Relaxed point defects in Li3VNb2O6 (Cmcm)

Each is one defect in a periodic cell, named by the atoms that it adds and removes. Nearby atoms may have rearranged, and its site needn't be the most stable one. Unless it was free, the lattice is the bulk crystal's, which may come from another functional.

One interstitial H atom (HLi24Nb16O48V8, atomic moments summing to 1 μB), loosely relaxed in r2SCAN:
97
Lattice="0 -9.8652 0 8.5451 -4.9326 0 0 0 10.3232" pbc="T T T"
Li 2.9 -4.954 0.006
O 2.861 -6.601 1.247
O 5.706 -6.597 1.237
O 7.159 -13.964 1.275
O 8.529 -11.572 1.27
O 2.882 -11.483 1.268
O 5.652 -11.5 1.272
O 4.27 -9.104 1.278
O 1.382 -9.03 1.271
O 7.16 -9.042 1.268
O 1.347 -4.08 1.269
O 4.285 -4.131 1.251
O 0.007 -1.699 1.271
V 8.537 -13.17 2.577
V 4.268 -10.695 2.577
Nb 7.104 -10.704 2.577
Nb 2.847 -8.232 2.577
Nb 5.71 -8.25 2.577
V 8.533 -8.23 2.576
V 4.411 -5.853 2.576
Nb 1.37 -5.78 2.577
Nb 7.137 -5.773 2.576
H 2.884 -4.98 2.576
Nb 5.693 -3.305 2.576
Nb 2.829 -3.247 2.576
Nb 1.42 -0.821 2.577
O 7.159 -13.964 3.878
O 8.528 -11.572 3.883
O 2.882 -11.484 3.886
O 5.652 -11.501 3.882
O 4.27 -9.104 3.876
O 1.381 -9.031 3.883
O 7.16 -9.042 3.885
O 2.859 -6.6 3.907
O 5.706 -6.597 3.915
O 1.347 -4.08 3.884
O 4.286 -4.133 3.9
O 0.006 -1.699 3.882
Li 2.9 -4.956 5.148
Li 7.153 -12.351 5.163
Li 2.885 -9.876 5.163
Li 5.651 -9.88 5.16
Li 8.535 -9.877 5.17
Li 1.394 -7.417 5.161
Li 4.266 -7.42 5.161
Li 7.163 -7.415 5.159
Li 5.658 -4.942 5.161
Li 8.543 -4.946 5.16
Li 1.375 -2.481 5.169
Li 4.279 -2.489 5.162
O 8.544 -13.131 6.436
O 4.269 -10.667 6.436
O 7.155 -10.731 6.431
O 2.885 -8.266 6.434
O 5.655 -8.265 6.434
O 8.54 -8.198 6.438
O 1.383 -5.796 6.434
O 7.157 -5.796 6.433
O 4.27 -5.733 6.437
O 2.882 -3.332 6.432
O 5.66 -3.33 6.434
O 1.384 -0.864 6.432
Nb 5.696 -11.531 7.738
V 8.544 -11.529 7.738
Nb 1.424 -9.065 7.738
V 4.271 -9.064 7.738
Nb 7.117 -9.065 7.738
Nb 2.846 -6.598 7.738
Nb 5.696 -6.598 7.738
V 8.543 -6.596 7.738
Nb 1.423 -4.132 7.738
V 4.271 -4.131 7.738
Nb 7.12 -4.131 7.738
Nb 2.846 -1.667 7.738
O 8.543 -13.131 9.04
O 4.269 -10.667 9.04
O 7.155 -10.731 9.045
O 2.884 -8.266 9.043
O 5.655 -8.265 9.042
O 8.54 -8.198 9.039
O 1.383 -5.796 9.042
O 7.157 -5.796 9.043
O 4.27 -5.733 9.039
O 2.882 -3.332 9.044
O 5.659 -3.331 9.042
O 1.384 -0.864 9.044
Li 7.158 -12.35 10.314
Li 2.888 -9.878 10.314
Li 5.653 -9.884 10.317
Li 8.538 -9.876 10.307
Li 1.4 -7.419 10.316
Li 4.266 -7.42 10.316
Li 7.157 -7.415 10.317
Li 5.656 -4.941 10.315
Li 8.542 -4.947 10.316
Li 1.37 -2.48 10.307
Li 4.279 -2.495 10.315

One interstitial H atom (HLi48Nb32O96V16, charge +1), relaxed in r2SCAN:
193
Lattice="-8.5451 -9.8652 0 8.5451 -9.8652 0 -8.5451 0 10.3232" pbc="T T T"
O -1.388 -18.883 1.277
O -0.013 -16.489 1.284
O -2.892 -16.416 1.276
O -4.275 -14.016 1.282
O -1.388 -13.947 1.278
O 1.371 -13.942 1.283
O -0.004 -11.55 1.283
O -5.659 -11.486 1.277
O -2.889 -11.484 1.277
O 2.885 -11.47 1.28
O 5.661 -11.479 1.278
O -4.274 -9.086 1.286
O 4.271 -9.08 1.281
O -7.162 -9.024 1.279
O -1.387 -9.019 1.277
O 1.382 -9.013 1.276
O -5.662 -6.59 1.266
O -2.883 -6.555 1.281
O 0.001 -6.616 1.282
O 2.885 -6.55 1.276
O -4.242 -4.13 1.27
O -1.386 -4.084 1.281
O 1.385 -4.084 1.277
O -0.001 -1.685 1.282
Nb -2.851 -18.081 2.581
Nb 1.371 -15.65 2.581
V -4.278 -15.616 2.581
Nb -1.445 -15.613 2.581
Nb -5.7 -13.15 2.581
Nb -2.853 -13.148 2.581
V -0.008 -13.147 2.58
Nb 2.849 -13.087 2.58
Nb -9.968 -10.68 2.581
Nb -7.121 -10.691 2.581
V -4.274 -10.688 2.581
Nb -1.429 -10.686 2.581
Nb 1.413 -10.668 2.581
V 4.276 -10.671 2.581
V -8.556 -8.229 2.581
Nb -5.706 -8.234 2.581
Nb -2.838 -8.228 2.581
V 0 -8.217 2.581
Nb 2.847 -8.212 2.581
V -4.21 -5.789 2.58
Nb -1.411 -5.754 2.58
Nb 1.429 -5.748 2.581
H -5.62 -4.972 2.578
Nb -2.838 -3.27 2.581
V 0.001 -3.285 2.581
O -5.66 -16.415 3.885
O -2.892 -16.416 3.885
O -7.161 -13.95 3.885
O -4.275 -14.016 3.879
O -1.388 -13.948 3.883
O 1.371 -13.942 3.878
O -8.546 -11.551 3.88
O -0.004 -11.551 3.878
O -5.659 -11.486 3.885
O -2.889 -11.485 3.885
O 2.885 -11.47 3.883
O -4.274 -9.086 3.875
O 4.272 -9.08 3.88
O -9.934 -9.018 3.885
O -7.162 -9.023 3.883
O -1.387 -9.019 3.885
O 1.383 -9.013 3.886
O -8.558 -6.624 3.878
O -5.661 -6.589 3.895
O -2.882 -6.555 3.879
O 0.001 -6.616 3.88
O -4.242 -4.132 3.889
O -1.387 -4.084 3.88
O -2.885 -1.614 3.883
Li -4.275 -17.261 5.169
Li -8.542 -14.795 5.169
Li -5.661 -14.796 5.168
Li -2.892 -14.796 5.169
Li -9.928 -12.329 5.17
Li -7.158 -12.332 5.168
Li -4.275 -12.332 5.168
Li -1.393 -12.33 5.169
Li 1.374 -12.329 5.184
Li -11.431 -9.861 5.17
Li -8.547 -9.868 5.17
Li -5.66 -9.871 5.17
Li -2.888 -9.868 5.169
Li -0.002 -9.863 5.17
Li 2.885 -9.856 5.172
Li -9.941 -7.402 5.173
Li -7.158 -7.412 5.186
Li -4.276 -7.41 5.189
Li -1.38 -7.402 5.173
Li 1.388 -7.396 5.169
Li -8.556 -4.924 5.185
Li -5.65 -4.935 5.183
Li -2.875 -4.922 5.187
Li -4.26 -2.454 5.188
O -5.66 -18.11 6.437
O -7.16 -15.644 6.438
O -4.274 -15.579 6.444
O -5.66 -13.178 6.438
O -2.888 -13.178 6.436
O -8.546 -13.113 6.443
O -0.002 -13.114 6.442
O -9.934 -10.711 6.438
O -7.16 -10.712 6.438
O -1.388 -10.711 6.436
O 1.386 -10.712 6.435
O -12.818 -10.648 6.441
O -4.274 -10.647 6.443
O -11.433 -8.245 6.438
O -8.547 -8.181 6.442
O -5.662 -8.247 6.438
O -2.887 -8.245 6.435
O 0 -8.18 6.442
O -9.933 -5.778 6.436
O -7.159 -5.779 6.434
O -1.388 -5.778 6.435
O -4.272 -5.716 6.438
O -5.661 -3.312 6.434
O -2.885 -3.311 6.438
V -8.546 -16.444 7.743
Nb -5.699 -16.445 7.742
Nb -9.971 -13.978 7.743
Nb -7.12 -13.979 7.742
V -4.274 -13.977 7.743
Nb -11.393 -11.513 7.744
V -8.546 -11.511 7.743
Nb -5.699 -11.513 7.743
Nb -2.848 -11.513 7.741
V -0.001 -11.511 7.742
V -12.819 -9.045 7.743
Nb -9.972 -9.046 7.743
Nb -7.12 -9.048 7.744
V -4.274 -9.045 7.743
Nb -1.426 -9.047 7.742
Nb 1.425 -9.048 7.741
Nb -11.393 -6.58 7.742
V -8.546 -6.578 7.742
Nb -5.699 -6.58 7.743
Nb -2.848 -6.58 7.742
Nb -9.972 -4.113 7.742
Nb -7.12 -4.114 7.743
V -4.274 -4.112 7.742
Nb -5.699 -1.647 7.743
O -8.546 -18.047 9.043
O -9.933 -15.644 9.049
O -4.272 -15.582 9.046
O -11.433 -13.178 9.049
O -2.885 -13.176 9.047
O -8.548 -13.114 9.044
O -9.933 -10.711 9.049
O -1.388 -10.712 9.047
O -12.819 -10.648 9.043
O -4.273 -10.648 9.044
O -14.207 -8.247 9.048
O -8.545 -8.18 9.043
O -5.66 -8.245 9.048
O -2.887 -8.245 9.047
O -9.933 -5.778 9.05
O -7.159 -5.778 9.047
O -4.274 -5.714 9.041
O -5.66 -3.313 9.046
O -8.546 -3.248 9.042
O -7.16 -0.847 9.047
O -7.159 -15.644 9.051
O -5.661 -13.178 9.051
O -7.16 -10.712 9.05
O -11.431 -8.244 9.05
Li -9.939 -17.267 10.312
Li -7.151 -17.28 10.3
Li -11.436 -14.797 10.316
Li -8.553 -14.788 10.3
Li -5.65 -14.797 10.303
Li -12.82 -12.333 10.317
Li -9.939 -12.33 10.316
Li -7.177 -12.328 10.301
Li -4.258 -12.33 10.298
Li -14.205 -9.871 10.315
Li -11.433 -9.868 10.316
Li -8.547 -9.863 10.315
Li -5.66 -9.857 10.313
Li -2.886 -9.862 10.315
Li -0.002 -9.867 10.315
Li -12.822 -7.408 10.298
Li -9.925 -7.401 10.312
Li -7.158 -7.396 10.316
Li -4.275 -7.396 10.316
Li -11.424 -4.921 10.295
Li -8.542 -4.93 10.316
Li -5.66 -4.931 10.317
Li -9.927 -2.463 10.315
Li -7.158 -2.467 10.317

One interstitial H atom (HLi48Nb32O96V16, charge -1), loosely relaxed in r2SCAN:
193
Lattice="-8.5451 -9.8652 0 8.5451 -9.8652 0 -8.5451 0 10.3232" pbc="T T T"
Li -1.382 -17.267 0.003
Li 1.384 -17.267 0.004
Li -2.872 -14.779 0.011
Li 0.002 -14.767 0.029
Li 2.874 -14.782 0.011
Li -4.264 -12.33 0.007
Li -1.388 -12.328 0.008
Li 1.387 -12.33 0.008
Li 4.264 -12.332 0.007
Li -8.544 -9.869 0.006
Li -5.652 -9.867 0.006
Li -2.876 -9.866 0.008
Li 0.001 -9.853 0
Li 2.877 -9.865 0.007
Li 5.653 -9.867 0.005
Li -4.269 -7.399 0.004
Li -1.384 -7.394 0.003
Li 1.386 -7.393 0.003
Li 4.27 -7.398 0.002
Li -2.892 -4.931 0.004
Li 0 -4.929 0.003
Li 2.892 -4.93 0.004
Li -1.389 -2.467 0.004
Li 1.39 -2.466 0.005
O -1.439 -13.957 1.228
O 1.436 -13.957 1.23
O 0.002 -11.475 1.181
O -1.389 -18.898 1.273
O -0.002 -16.533 1.277
O -2.893 -16.43 1.269
O -4.274 -14.018 1.28
O -5.66 -11.491 1.27
O -2.889 -11.477 1.271
O 2.889 -11.479 1.273
O 5.658 -11.49 1.271
O -4.265 -9.084 1.276
O 4.268 -9.084 1.277
O -7.155 -9.033 1.273
O -1.382 -8.991 1.265
O 1.387 -8.99 1.265
O -5.649 -6.566 1.267
O 0.001 -6.598 1.274
O -2.884 -6.549 1.274
O 2.887 -6.548 1.274
O -4.273 -4.153 1.28
O -1.389 -4.084 1.272
O 1.388 -4.083 1.272
O -0.001 -1.69 1.279
Nb -2.853 -18.092 2.581
V -4.273 -15.618 2.581
Nb -1.45 -15.638 2.582
H 0.014 -14.665 2.58
Nb -5.691 -13.152 2.581
Nb -2.838 -13.134 2.582
Nb 2.834 -13.137 2.581
V -0.007 -12.926 2.581
Nb -7.117 -10.695 2.582
V -4.271 -10.688 2.581
Nb -1.404 -10.659 2.581
Nb 1.407 -10.657 2.581
V 4.27 -10.688 2.581
V -8.545 -8.244 2.582
Nb -5.687 -8.229 2.581
Nb -2.837 -8.218 2.581
V 0.002 -8.191 2.581
Nb 2.843 -8.215 2.581
Nb -7.093 -5.782 2.581
V -4.268 -5.754 2.582
Nb -1.425 -5.746 2.581
Nb 1.427 -5.744 2.581
Nb -2.854 -3.286 2.581
V 0 -3.287 2.581
Nb -1.429 -0.831 2.582
O -5.658 -16.413 3.888
O -2.893 -16.43 3.894
O -4.274 -14.018 3.883
O -1.438 -13.957 3.933
O 1.436 -13.958 3.933
O -7.157 -13.949 3.89
O -8.546 -11.556 3.884
O -5.659 -11.491 3.893
O -2.889 -11.477 3.891
O 2.889 -11.479 3.89
O -4.265 -9.085 3.886
O 4.269 -9.085 3.886
O -9.935 -9.033 3.89
O -7.155 -9.033 3.89
O -1.382 -8.991 3.898
O 1.388 -8.99 3.897
O -8.547 -6.667 3.885
O -5.649 -6.567 3.896
O 0.001 -6.598 3.888
O -2.884 -6.55 3.888
O -4.273 -4.153 3.883
O -1.388 -4.084 3.89
O -2.888 -1.625 3.892
O 0.002 -11.475 3.981
Li 0.002 -14.771 5.133
Li -4.276 -17.264 5.161
Li -5.654 -14.795 5.158
Li -2.873 -14.78 5.152
Li -9.934 -12.332 5.158
Li -7.156 -12.332 5.158
Li -4.264 -12.33 5.155
Li -1.388 -12.326 5.155
Li 1.386 -12.33 5.154
Li -11.437 -9.867 5.158
Li -8.544 -9.869 5.157
Li -5.652 -9.867 5.157
Li -2.877 -9.866 5.154
Li 0.001 -9.853 5.162
Li 2.878 -9.865 5.155
Li -9.929 -7.402 5.16
Li -7.158 -7.403 5.159
Li -4.268 -7.4 5.159
Li -1.384 -7.394 5.159
Li 1.386 -7.393 5.16
Li -5.671 -4.917 5.151
Li -2.891 -4.931 5.158
Li 0 -4.929 5.159
Li -4.282 -2.466 5.156
O -5.659 -18.109 6.44
O -7.158 -15.644 6.437
O -4.271 -15.577 6.443
O -5.656 -13.176 6.434
O -2.887 -13.172 6.446
O -8.545 -13.112 6.438
O -9.933 -10.709 6.43
O -7.157 -10.709 6.43
O -1.389 -10.707 6.449
O 1.389 -10.707 6.449
O -12.821 -10.643 6.442
O -4.269 -10.643 6.443
O -11.432 -8.242 6.435
O -8.544 -8.179 6.439
O -5.657 -8.243 6.435
O -2.886 -8.244 6.439
O 0 -8.181 6.446
O -9.928 -5.777 6.442
O -7.161 -5.777 6.442
O -1.386 -5.779 6.437
O -4.273 -5.712 6.443
O -5.657 -3.307 6.446
O -2.888 -3.311 6.434
O 0 -13.107 6.455
Nb -7.12 -18.91 7.748
V -8.545 -16.445 7.743
Nb -5.698 -16.442 7.744
Nb -9.97 -13.978 7.74
Nb -7.119 -13.978 7.741
V -4.273 -13.975 7.743
Nb -11.393 -11.509 7.738
V -8.545 -11.508 7.738
Nb -5.697 -11.51 7.739
Nb -2.848 -11.509 7.748
V 0 -11.507 7.748
V -12.817 -9.043 7.743
Nb -9.97 -9.045 7.738
Nb -7.12 -9.045 7.738
V -4.273 -9.043 7.743
Nb -1.425 -9.045 7.747
Nb -11.392 -6.576 7.742
V -8.545 -6.579 7.743
Nb -5.698 -6.576 7.741
Nb -2.847 -6.577 7.744
Nb -9.971 -4.112 7.746
Nb -7.119 -4.112 7.745
V -4.272 -4.11 7.743
Nb -5.697 -1.644 7.748
O -8.544 -18.045 9.047
O -9.928 -15.643 9.044
O -7.161 -15.643 9.044
O -4.273 -15.577 9.043
O -11.432 -13.173 9.04
O -5.657 -13.173 9.04
O -8.545 -13.108 9.032
O -9.934 -10.707 9.037
O -7.156 -10.707 9.037
O -12.814 -10.643 9.044
O -4.276 -10.643 9.044
O -11.43 -8.243 9.046
O -8.545 -8.18 9.04
O -5.66 -8.244 9.046
O -9.931 -5.778 9.049
O -7.158 -5.778 9.049
O -4.271 -5.712 9.043
O -8.545 -3.246 9.048
O -2.888 -13.176 9.052
O -1.387 -10.709 9.056
O -14.202 -8.243 9.05
O -2.887 -8.243 9.051
O -5.656 -3.311 9.052
O -7.157 -0.844 9.055
